Relaxed surfaces of CsS12Ti16C16Hf8 (P-6m2)

Miller indices refer to the conventional cell with roughly a = 6.5 Å, c = 22.2 Å. A slab's termination, or an adsorbate's site, needn't be the most stable one. Unless it was free, the lattice is the bulk crystal's, which may come from another functional.

A (0001) slab (32 C, 2 Cs, 16 Hf, 24 S and 32 Ti atoms), relaxed in r2SCAN:
106
Lattice="6.4751 0 0 0 11.2153 0 0 0 38.7631" pbc="T T F"
Cs 0 7.483 8.519
S 3.238 0.002 11.166
S 1.619 2.799 11.164
S 4.856 2.799 11.164
S 0 5.584 11.175
S 3.238 5.609 11.156
S 1.638 8.425 11.177
S 4.837 8.425 11.177
S 0 11.213 11.161
Ti 1.621 0.938 12.678
Ti 4.855 0.938 12.678
Ti 0 3.719 12.689
Ti 3.238 3.733 12.679
Ti 1.624 6.537 12.693
Ti 4.851 6.537 12.693
Ti 0 9.357 12.692
Ti 3.238 9.365 12.704
C 0 1.869 13.866
C 3.238 1.87 13.865
C 1.619 4.672 13.864
C 4.856 4.672 13.864
C 0 7.475 13.861
C 3.238 7.476 13.865
C 1.618 10.282 13.867
C 4.857 10.282 13.867
Hf 0 0.002 15.205
Hf 3.238 0.003 15.207
Hf 1.62 2.804 15.206
Hf 4.855 2.804 15.206
Hf 0 5.606 15.205
Hf 3.238 5.606 15.207
Hf 1.618 8.41 15.207
Hf 4.857 8.41 15.207
C 1.619 0.935 16.612
C 4.856 0.935 16.612
C 0 3.738 16.611
C 3.238 3.738 16.611
C 1.619 6.542 16.611
C 4.856 6.542 16.611
C 0 9.346 16.612
C 3.238 9.346 16.612
Ti 0 1.87 17.678
Ti 3.238 1.87 17.679
Ti 1.619 4.673 17.679
Ti 4.856 4.673 17.679
Ti 0 7.475 17.678
Ti 3.238 7.475 17.678
Ti 1.618 10.28 17.677
Ti 4.857 10.28 17.677
S 0 0 19.382
S 3.238 0 19.382
S 1.619 2.804 19.382
S 4.856 2.804 19.382
S 0 5.607 19.381
S 3.238 5.607 19.381
S 1.619 8.411 19.381
S 4.856 8.411 19.381
Ti 0 1.868 21.085
Ti 3.238 1.867 21.085
Ti 1.619 4.673 21.086
Ti 4.856 4.673 21.086
Ti 0 7.478 21.084
Ti 3.238 7.477 21.085
Ti 1.619 10.28 21.084
Ti 4.856 10.28 21.084
C 1.619 0.934 22.152
C 4.856 0.934 22.152
C 0 3.739 22.151
C 3.238 3.738 22.151
C 1.619 6.542 22.151
C 4.856 6.542 22.151
C 0 9.346 22.152
C 3.238 9.345 22.152
Hf 1.619 2.802 23.556
Hf 4.856 2.802 23.556
Hf 0 5.611 23.556
Hf 3.238 5.609 23.558
Hf 1.618 8.412 23.557
Hf 4.857 8.412 23.557
Hf 0 11.213 23.556
Hf 3.238 11.213 23.558
C 0 1.868 24.898
C 3.238 1.868 24.902
C 1.619 4.674 24.896
C 4.856 4.674 24.896
C 0 7.478 24.898
C 3.238 7.476 24.897
C 1.618 10.28 24.899
C 4.857 10.28 24.899
Ti 1.614 0.93 26.07
Ti 4.862 0.93 26.07
Ti 3.238 3.749 26.071
Ti 0 3.757 26.059
Ti 1.617 6.546 26.085
Ti 4.858 6.546 26.085
Ti 0 9.341 26.084
Ti 3.238 9.326 26.074
S 0 0.001 27.607
S 1.6 2.818 27.586
S 4.875 2.818 27.586
S 0 5.61 27.597
S 3.238 5.606 27.602
S 1.618 8.407 27.599
S 4.857 8.407 27.599
S 3.238 11.192 27.588
Cs 3.238 1.875 30.244

A (0001) slab with H added as an adsorbate (32 C, 2 Cs, 1 H, 16 Hf, 24 S and 32 Ti atoms), relaxed in r2SCAN with the first 57 atoms held:
107
Lattice="6.4751 0 0 0 11.2153 0 0 0 38.7631" pbc="T T F"
Cs 0 7.483 7.269
S 3.238 0.002 9.916
S 1.619 2.799 9.914
S 4.856 2.799 9.914
S 0 5.584 9.925
S 3.238 5.609 9.906
S 1.638 8.425 9.927
S 4.837 8.425 9.927
S 0 11.213 9.911
Ti 1.621 0.938 11.428
Ti 4.855 0.938 11.428
Ti 0 3.719 11.439
Ti 3.238 3.733 11.429
Ti 1.624 6.537 11.443
Ti 4.851 6.537 11.443
Ti 0 9.357 11.442
Ti 3.238 9.365 11.454
C 0 1.869 12.616
C 3.238 1.87 12.615
C 1.619 4.672 12.614
C 4.856 4.672 12.614
C 0 7.475 12.611
C 3.238 7.476 12.615
C 1.618 10.282 12.617
C 4.857 10.282 12.617
Hf 0 0.002 13.955
Hf 3.238 0.003 13.957
Hf 1.62 2.804 13.956
Hf 4.855 2.804 13.956
Hf 0 5.606 13.955
Hf 3.238 5.606 13.957
Hf 1.618 8.41 13.957
Hf 4.857 8.41 13.957
C 1.619 0.935 15.362
C 4.856 0.935 15.362
C 0 3.738 15.361
C 3.238 3.738 15.361
C 1.619 6.542 15.361
C 4.856 6.542 15.361
C 0 9.346 15.362
C 3.238 9.346 15.362
Ti 0 1.87 16.428
Ti 3.238 1.87 16.429
Ti 1.619 4.673 16.429
Ti 4.856 4.673 16.429
Ti 0 7.475 16.428
Ti 3.238 7.475 16.428
Ti 1.618 10.28 16.427
Ti 4.857 10.28 16.427
S 0 0 18.132
S 3.238 0 18.132
S 1.619 2.804 18.132
S 4.856 2.804 18.132
S 0 5.607 18.131
S 3.238 5.607 18.131
S 1.619 8.411 18.131
S 4.856 8.411 18.131
Ti 0 1.868 19.836
Ti 3.238 1.868 19.836
Ti 1.619 4.674 19.834
Ti 4.857 4.672 19.835
Ti 3.241 7.479 19.838
Ti 6.473 7.479 19.837
Ti 1.619 10.281 19.836
Ti 4.857 10.276 19.841
C 1.619 0.934 20.899
C 4.857 0.933 20.896
C 0 3.738 20.897
C 3.238 3.738 20.897
C 1.619 6.542 20.899
C 4.856 6.544 20.899
C 3.24 9.345 20.902
C 6.473 9.345 20.902
Hf 3.24 0.003 22.297
Hf 6.473 0.003 22.296
Hf 1.619 2.803 22.298
Hf 4.856 2.8 22.297
Hf 0.003 5.607 22.292
Hf 3.234 5.606 22.294
Hf 1.618 8.405 22.292
Hf 4.858 8.409 22.326
C 0.001 1.87 23.647
C 1.619 4.672 23.642
C 4.856 4.665 23.645
C 3.237 1.87 23.652
C 0.002 7.474 23.655
C 3.235 7.473 23.654
C 1.619 10.286 23.65
C 4.857 10.282 23.66
Ti 4.862 0.933 24.81
Ti 1.614 0.951 24.813
Ti 0.003 3.747 24.798
Ti 3.234 3.737 24.811
Ti 1.617 6.54 24.808
Ti 4.858 6.451 24.796
Ti 0.062 9.386 24.797
Ti 3.176 9.371 24.787
S 1.597 2.819 26.335
S 4.878 2.813 26.332
S 0.001 5.603 26.341
S 3.237 5.599 26.348
S 1.62 8.413 26.343
S 4.858 8.4 26.255
S 3.237 11.196 26.34
S 0.003 0.003 26.356
H 4.85 8.388 27.595
Cs 3.228 1.922 28.966

A (0001) slab with H added as an adsorbate (32 C, 2 Cs, 1 H, 16 Hf, 24 S and 32 Ti atoms), relaxed in r2SCAN with the first 57 atoms held:
107
Lattice="6.4751 0 0 0 11.2153 0 0 0 38.7631" pbc="T T F"
Cs 0 7.483 7.269
S 3.238 0.002 9.916
S 1.619 2.799 9.914
S 4.856 2.799 9.914
S 0 5.584 9.925
S 3.238 5.609 9.906
S 1.638 8.425 9.927
S 4.837 8.425 9.927
S 0 11.213 9.911
Ti 1.621 0.938 11.428
Ti 4.855 0.938 11.428
Ti 0 3.719 11.439
Ti 3.238 3.733 11.429
Ti 1.624 6.537 11.443
Ti 4.851 6.537 11.443
Ti 0 9.357 11.442
Ti 3.238 9.365 11.454
C 0 1.869 12.616
C 3.238 1.87 12.615
C 1.619 4.672 12.614
C 4.856 4.672 12.614
C 0 7.475 12.611
C 3.238 7.476 12.615
C 1.618 10.282 12.617
C 4.857 10.282 12.617
Hf 0 0.002 13.955
Hf 3.238 0.003 13.957
Hf 1.62 2.804 13.956
Hf 4.855 2.804 13.956
Hf 0 5.606 13.955
Hf 3.238 5.606 13.957
Hf 1.618 8.41 13.957
Hf 4.857 8.41 13.957
C 1.619 0.935 15.362
C 4.856 0.935 15.362
C 0 3.738 15.361
C 3.238 3.738 15.361
C 1.619 6.542 15.361
C 4.856 6.542 15.361
C 0 9.346 15.362
C 3.238 9.346 15.362
Ti 0 1.87 16.428
Ti 3.238 1.87 16.429
Ti 1.619 4.673 16.429
Ti 4.856 4.673 16.429
Ti 0 7.475 16.428
Ti 3.238 7.475 16.428
Ti 1.618 10.28 16.427
Ti 4.857 10.28 16.427
S 0 0 18.132
S 3.238 0 18.132
S 1.619 2.804 18.132
S 4.856 2.804 18.132
S 0 5.607 18.131
S 3.238 5.607 18.131
S 1.619 8.411 18.131
S 4.856 8.411 18.131
Ti 0 1.869 19.837
Ti 3.237 1.869 19.837
Ti 1.619 4.672 19.835
Ti 4.857 4.672 19.832
Ti 0.002 7.478 19.836
Ti 3.236 7.478 19.836
Ti 1.618 10.279 19.84
Ti 4.856 10.281 19.837
C 1.618 0.932 20.9
C 4.856 0.932 20.901
C 0.001 3.738 20.897
C 3.237 3.737 20.897
C 1.62 6.543 20.895
C 4.857 6.543 20.899
C 0 9.346 20.901
C 3.237 9.346 20.901
Hf 3.234 0 22.301
Hf 6.474 0 22.299
Hf 1.62 2.803 22.299
Hf 4.856 2.803 22.298
Hf 3.244 5.606 22.29
Hf 6.472 5.609 22.292
Hf 1.617 8.411 22.313
Hf 4.858 8.406 22.293
C 0 1.871 23.647
C 1.622 4.686 23.648
C 4.859 4.672 23.644
C 3.237 1.87 23.65
C 0.007 7.476 23.66
C 3.235 7.472 23.654
C 1.617 10.273 23.661
C 4.852 10.271 23.656
Ti 1.611 0.927 24.814
Ti 4.859 0.943 24.808
Ti 3.246 3.738 24.811
Ti 6.473 3.743 24.795
Ti 1.629 6.486 24.775
Ti 4.86 6.546 24.814
Ti 3.28 9.334 24.791
Ti 6.44 9.366 24.81
S 1.602 2.813 26.33
S 4.876 2.817 26.333
S 3.234 5.605 26.338
S 4.862 8.409 26.341
S 3.241 11.183 26.329
S 6.46 0.02 26.35
S 6.466 5.594 26.353
S 1.597 8.553 26.507
H 1.185 7.238 26.716
Cs 3.233 1.855 28.98

A (0001) slab with H added as an adsorbate (32 C, 2 Cs, 1 H, 16 Hf, 24 S and 32 Ti atoms), relaxed in r2SCAN with the first 57 atoms held:
107
Lattice="6.4751 0 0 0 11.2153 0 0 0 38.7631" pbc="T T F"
Cs 0 7.483 7.269
S 3.238 0.002 9.916
S 1.619 2.799 9.914
S 4.856 2.799 9.914
S 0 5.584 9.925
S 3.238 5.609 9.906
S 1.638 8.425 9.927
S 4.837 8.425 9.927
S 0 11.213 9.911
Ti 1.621 0.938 11.428
Ti 4.855 0.938 11.428
Ti 0 3.719 11.439
Ti 3.238 3.733 11.429
Ti 1.624 6.537 11.443
Ti 4.851 6.537 11.443
Ti 0 9.357 11.442
Ti 3.238 9.365 11.454
C 0 1.869 12.616
C 3.238 1.87 12.615
C 1.619 4.672 12.614
C 4.856 4.672 12.614
C 0 7.475 12.611
C 3.238 7.476 12.615
C 1.618 10.282 12.617
C 4.857 10.282 12.617
Hf 0 0.002 13.955
Hf 3.238 0.003 13.957
Hf 1.62 2.804 13.956
Hf 4.855 2.804 13.956
Hf 0 5.606 13.955
Hf 3.238 5.606 13.957
Hf 1.618 8.41 13.957
Hf 4.857 8.41 13.957
C 1.619 0.935 15.362
C 4.856 0.935 15.362
C 0 3.738 15.361
C 3.238 3.738 15.361
C 1.619 6.542 15.361
C 4.856 6.542 15.361
C 0 9.346 15.362
C 3.238 9.346 15.362
Ti 0 1.87 16.428
Ti 3.238 1.87 16.429
Ti 1.619 4.673 16.429
Ti 4.856 4.673 16.429
Ti 0 7.475 16.428
Ti 3.238 7.475 16.428
Ti 1.618 10.28 16.427
Ti 4.857 10.28 16.427
S 0 0 18.132
S 3.238 0 18.132
S 1.619 2.804 18.132
S 4.856 2.804 18.132
S 0 5.607 18.131
S 3.238 5.607 18.131
S 1.619 8.411 18.131
S 4.856 8.411 18.131
Ti 0 1.868 19.835
Ti 3.238 1.869 19.835
Ti 1.619 4.675 19.834
Ti 4.857 4.675 19.834
Ti 0 7.478 19.835
Ti 3.238 7.478 19.836
Ti 1.618 10.279 19.836
Ti 4.857 10.279 19.836
C 1.618 0.934 20.899
C 4.857 0.934 20.899
C 0 3.74 20.897
C 3.238 3.74 20.896
C 1.619 6.543 20.9
C 4.856 6.543 20.9
C 0 9.346 20.902
C 3.238 9.346 20.899
Hf 0 0 22.296
Hf 3.238 0.004 22.29
Hf 1.619 2.804 22.297
Hf 4.856 2.804 22.297
Hf 0 5.609 22.294
Hf 3.238 5.608 22.296
Hf 1.616 8.407 22.301
Hf 4.859 8.407 22.301
C 0 1.87 23.644
C 3.238 1.87 23.646
C 1.619 4.674 23.642
C 4.856 4.674 23.642
C 0 7.482 23.663
C 3.238 7.48 23.657
C 1.618 10.275 23.654
C 4.857 10.275 23.654
Ti 1.615 0.945 24.81
Ti 4.861 0.945 24.81
Ti 3.238 3.746 24.806
Ti 0 3.752 24.797
Ti 1.615 6.515 24.813
Ti 4.86 6.515 24.813
Ti 0 9.379 24.803
Ti 3.238 9.365 24.753
S 0 0.005 26.347
S 1.601 2.818 26.33
S 4.874 2.818 26.33
S 0 5.596 26.338
S 3.238 5.594 26.343
S 3.238 11.192 26.318
S 1.616 8.374 26.419
S 4.859 8.374 26.419
H 3.238 8.47 26.583
Cs 3.238 1.85 28.977

A (0001) slab with OH added as an adsorbate (32 C, 2 Cs, 1 H, 16 Hf, 1 O, 24 S and 32 Ti atoms), relaxed in r2SCAN with the first 57 atoms held:
108
Lattice="6.4751 0 0 0 11.2153 0 0 0 38.7631" pbc="T T F"
Cs 0 7.483 7.269
S 3.238 0.002 9.916
S 1.619 2.799 9.914
S 4.856 2.799 9.914
S 0 5.584 9.925
S 3.238 5.609 9.906
S 1.638 8.425 9.927
S 4.837 8.425 9.927
S 0 11.213 9.911
Ti 1.621 0.938 11.428
Ti 4.855 0.938 11.428
Ti 0 3.719 11.439
Ti 3.238 3.733 11.429
Ti 1.624 6.537 11.443
Ti 4.851 6.537 11.443
Ti 0 9.357 11.442
Ti 3.238 9.365 11.454
C 0 1.869 12.616
C 3.238 1.87 12.615
C 1.619 4.672 12.614
C 4.856 4.672 12.614
C 0 7.475 12.611
C 3.238 7.476 12.615
C 1.618 10.282 12.617
C 4.857 10.282 12.617
Hf 0 0.002 13.955
Hf 3.238 0.003 13.957
Hf 1.62 2.804 13.956
Hf 4.855 2.804 13.956
Hf 0 5.606 13.955
Hf 3.238 5.606 13.957
Hf 1.618 8.41 13.957
Hf 4.857 8.41 13.957
C 1.619 0.935 15.362
C 4.856 0.935 15.362
C 0 3.738 15.361
C 3.238 3.738 15.361
C 1.619 6.542 15.361
C 4.856 6.542 15.361
C 0 9.346 15.362
C 3.238 9.346 15.362
Ti 0 1.87 16.428
Ti 3.238 1.87 16.429
Ti 1.619 4.673 16.429
Ti 4.856 4.673 16.429
Ti 0 7.475 16.428
Ti 3.238 7.475 16.428
Ti 1.618 10.28 16.427
Ti 4.857 10.28 16.427
S 0 0 18.132
S 3.238 0 18.132
S 1.619 2.804 18.132
S 4.856 2.804 18.132
S 0 5.607 18.131
S 3.238 5.607 18.131
S 1.619 8.411 18.131
S 4.856 8.411 18.131
Ti 0 1.87 19.835
Ti 3.237 1.865 19.839
Ti 1.62 4.672 19.837
Ti 4.855 4.672 19.837
Ti 0 7.479 19.835
Ti 3.238 7.475 19.835
Ti 1.622 10.282 19.836
Ti 4.853 10.282 19.836
C 1.622 0.933 20.899
C 4.853 0.934 20.899
C 0 3.741 20.899
C 3.237 3.739 20.895
C 1.619 6.541 20.897
C 4.857 6.541 20.898
C 0 9.343 20.897
C 3.238 9.346 20.899
Hf 1.62 2.808 22.295
Hf 4.854 2.807 22.297
Hf 0 5.609 22.3
Hf 3.238 5.607 22.303
Hf 1.617 8.408 22.297
Hf 4.859 8.408 22.294
Hf 3.238 11.213 22.32
Hf 6.474 11.209 22.287
C 6.472 1.876 23.641
C 3.238 7.464 23.647
C 1.612 10.275 23.642
C 4.863 10.275 23.648
C 3.238 1.874 23.657
C 1.619 4.677 23.652
C 4.857 4.676 23.651
C 0.002 7.476 23.65
Ti 1.556 0.96 24.776
Ti 4.923 0.962 24.791
Ti 3.238 3.743 24.809
Ti 0.001 3.767 24.808
Ti 1.612 6.542 24.825
Ti 4.868 6.545 24.822
Ti 3.241 9.265 24.786
Ti 6.473 9.343 24.804
S 3.229 11.203 26.203
S 0.006 0.001 26.342
S 1.606 2.79 26.331
S 4.873 2.797 26.336
S 3.24 5.617 26.347
S 4.857 8.418 26.344
S 0.002 5.608 26.361
S 1.626 8.427 26.358
O 3.155 11.103 27.852
H 2.707 10.25 28.004
Cs 3.225 3.648 29.019

A (0001) slab with OH added as an adsorbate (32 C, 2 Cs, 1 H, 16 Hf, 1 O, 24 S and 32 Ti atoms), relaxed in r2SCAN with the first 57 atoms held:
108
Lattice="6.4751 0 0 0 11.2153 0 0 0 38.7631" pbc="T T F"
Cs 0 7.483 7.269
S 3.238 0.002 9.916
S 1.619 2.799 9.914
S 4.856 2.799 9.914
S 0 5.584 9.925
S 3.238 5.609 9.906
S 1.638 8.425 9.927
S 4.837 8.425 9.927
S 0 11.213 9.911
Ti 1.621 0.938 11.428
Ti 4.855 0.938 11.428
Ti 0 3.719 11.439
Ti 3.238 3.733 11.429
Ti 1.624 6.537 11.443
Ti 4.851 6.537 11.443
Ti 0 9.357 11.442
Ti 3.238 9.365 11.454
C 0 1.869 12.616
C 3.238 1.87 12.615
C 1.619 4.672 12.614
C 4.856 4.672 12.614
C 0 7.475 12.611
C 3.238 7.476 12.615
C 1.618 10.282 12.617
C 4.857 10.282 12.617
Hf 0 0.002 13.955
Hf 3.238 0.003 13.957
Hf 1.62 2.804 13.956
Hf 4.855 2.804 13.956
Hf 0 5.606 13.955
Hf 3.238 5.606 13.957
Hf 1.618 8.41 13.957
Hf 4.857 8.41 13.957
C 1.619 0.935 15.362
C 4.856 0.935 15.362
C 0 3.738 15.361
C 3.238 3.738 15.361
C 1.619 6.542 15.361
C 4.856 6.542 15.361
C 0 9.346 15.362
C 3.238 9.346 15.362
Ti 0 1.87 16.428
Ti 3.238 1.87 16.429
Ti 1.619 4.673 16.429
Ti 4.856 4.673 16.429
Ti 0 7.475 16.428
Ti 3.238 7.475 16.428
Ti 1.618 10.28 16.427
Ti 4.857 10.28 16.427
S 0 0 18.132
S 3.238 0 18.132
S 1.619 2.804 18.132
S 4.856 2.804 18.132
S 0 5.607 18.131
S 3.238 5.607 18.131
S 1.619 8.411 18.131
S 4.856 8.411 18.131
Ti 0 1.87 19.834
Ti 3.238 1.864 19.839
Ti 1.62 4.672 19.837
Ti 4.855 4.672 19.837
Ti 0 7.479 19.836
Ti 3.238 7.475 19.836
Ti 1.622 10.281 19.836
Ti 4.853 10.281 19.836
C 1.622 0.933 20.898
C 4.853 0.933 20.898
C 0 3.74 20.899
C 3.238 3.739 20.895
C 1.618 6.541 20.899
C 4.857 6.541 20.899
C 0 9.343 20.897
C 3.238 9.346 20.899
Hf 1.621 2.807 22.295
Hf 4.854 2.807 22.295
Hf 0 5.608 22.301
Hf 3.238 5.606 22.304
Hf 1.617 8.408 22.297
Hf 4.859 8.408 22.297
Hf 0 11.209 22.286
Hf 3.238 11.212 22.321
C 0 1.875 23.64
C 3.238 7.463 23.649
C 1.612 10.275 23.646
C 4.863 10.275 23.646
C 3.238 1.873 23.656
C 1.619 4.676 23.652
C 4.857 4.676 23.652
C 0 7.476 23.651
Ti 1.553 0.961 24.784
Ti 4.922 0.961 24.784
Ti 3.238 3.741 24.809
Ti 0 3.766 24.808
Ti 1.609 6.543 24.824
Ti 4.866 6.543 24.824
Ti 0 9.344 24.805
Ti 3.238 9.263 24.788
S 3.238 11.206 26.202
S 0 0.001 26.341
S 1.604 2.792 26.334
S 4.871 2.792 26.334
S 3.238 5.614 26.348
S 0 5.607 26.361
S 1.623 8.42 26.352
S 4.853 8.42 26.352
O 3.238 11.12 27.854
H 3.238 10.166 28.042
Cs 3.238 3.596 29.018

A (0001) slab (32 C, 2 Cs, 16 Hf, 24 S and 32 Ti atoms), relaxed in r2SCAN with the first 57 atoms held:
106
Lattice="6.4751 0 0 0 11.2153 0 0 0 38.7631" pbc="T T F"
Cs 0 7.483 7.269
S 3.238 0.002 9.916
S 1.619 2.799 9.914
S 4.856 2.799 9.914
S 0 5.584 9.925
S 3.238 5.609 9.906
S 1.638 8.425 9.927
S 4.837 8.425 9.927
S 0 11.213 9.911
Ti 1.621 0.938 11.428
Ti 4.855 0.938 11.428
Ti 0 3.719 11.439
Ti 3.238 3.733 11.429
Ti 1.624 6.537 11.443
Ti 4.851 6.537 11.443
Ti 0 9.357 11.442
Ti 3.238 9.365 11.454
C 0 1.869 12.616
C 3.238 1.87 12.615
C 1.619 4.672 12.614
C 4.856 4.672 12.614
C 0 7.475 12.611
C 3.238 7.476 12.615
C 1.618 10.282 12.617
C 4.857 10.282 12.617
Hf 0 0.002 13.955
Hf 3.238 0.003 13.957
Hf 1.62 2.804 13.956
Hf 4.855 2.804 13.956
Hf 0 5.606 13.955
Hf 3.238 5.606 13.957
Hf 1.618 8.41 13.957
Hf 4.857 8.41 13.957
C 1.619 0.935 15.362
C 4.856 0.935 15.362
C 0 3.738 15.361
C 3.238 3.738 15.361
C 1.619 6.542 15.361
C 4.856 6.542 15.361
C 0 9.346 15.362
C 3.238 9.346 15.362
Ti 0 1.87 16.428
Ti 3.238 1.87 16.429
Ti 1.619 4.673 16.429
Ti 4.856 4.673 16.429
Ti 0 7.475 16.428
Ti 3.238 7.475 16.428
Ti 1.618 10.28 16.427
Ti 4.857 10.28 16.427
S 0 0 18.132
S 3.238 0 18.132
S 1.619 2.804 18.132
S 4.856 2.804 18.132
S 0 5.607 18.131
S 3.238 5.607 18.131
S 1.619 8.411 18.131
S 4.856 8.411 18.131
Ti 3.236 1.863 19.829
Ti 6.473 1.864 19.832
Ti 1.618 4.667 19.831
Ti 4.854 4.667 19.832
Ti 3.236 7.471 19.833
Ti 6.473 7.472 19.833
Ti 1.618 10.276 19.832
Ti 4.854 10.276 19.831
C 1.617 0.929 20.898
C 4.854 0.929 20.897
C 3.236 3.734 20.899
C 6.473 3.733 20.898
C 1.617 6.538 20.898
C 4.855 6.538 20.898
C 3.236 9.341 20.898
C 6.473 9.339 20.899
Hf 1.618 2.796 22.299
Hf 4.853 2.796 22.3
Hf 3.236 5.601 22.302
Hf 6.473 5.602 22.3
Hf 1.617 8.405 22.305
Hf 4.854 8.405 22.305
Hf 3.236 11.208 22.304
Hf 6.472 11.208 22.302
C 3.235 1.862 23.646
C 6.473 1.862 23.644
C 1.617 4.666 23.647
C 4.854 4.666 23.647
C 3.235 7.47 23.648
C 6.473 7.47 23.648
C 1.617 10.274 23.643
C 4.853 10.273 23.644
Ti 1.615 0.912 24.818
Ti 4.855 0.911 24.818
Ti 3.235 3.731 24.81
Ti 6.473 3.742 24.806
Ti 1.609 6.546 24.822
Ti 4.862 6.545 24.822
Ti 3.236 9.336 24.834
Ti 6.473 9.338 24.829
S 1.601 2.787 26.332
S 4.868 2.788 26.332
S 3.235 5.61 26.34
S 1.616 8.404 26.346
S 4.856 8.404 26.345
S 6.472 11.203 26.343
S 6.473 5.598 26.352
S 3.234 11.207 26.35
Cs 3.232 3.672 29.021
